Relaxed surfaces of Ga2Se5 (C2/m)

Miller indices refer to the conventional cell with roughly a = 13.4 Å, b = 3.8 Å, c = 9.5 Å, beta = 126.4°. A slab's termination, or an adsorbate's site, needn't be the most stable one. Unless it was free, the lattice is the bulk crystal's, which may come from another functional.

A (20-1) slab (6 Ga and 15 Se atoms), relaxed in r2SCAN+rVV10 with the first 7 atoms held:
21
Lattice="3.7809 0 0 1.8905 7.4447 0 0 0 29.8434" pbc="T T F"
Se 1.89 2.152 13.153
Se 3.781 5.818 13.414
Ga 1.89 4.353 13.962
Se 3.781 1.512 14.922
Ga 3.781 6.115 15.882
Se 1.89 4.651 16.429
Se 1.89 0.871 16.69
Se 3.781 1.397 6.98
Se 1.89 5.052 7.225
Ga 3.781 3.597 7.778
Se 1.89 0.752 8.75
Ga 1.89 5.354 9.691
Se 3.781 3.893 10.246
Se 3.781 0.105 10.515
Se 3.781 2.919 19.329
Se 1.89 6.575 19.598
Ga 3.781 5.114 20.152
Se 1.89 2.271 21.094
Ga 1.89 6.871 22.065
Se 3.781 5.416 22.618
Se 3.781 1.626 22.864
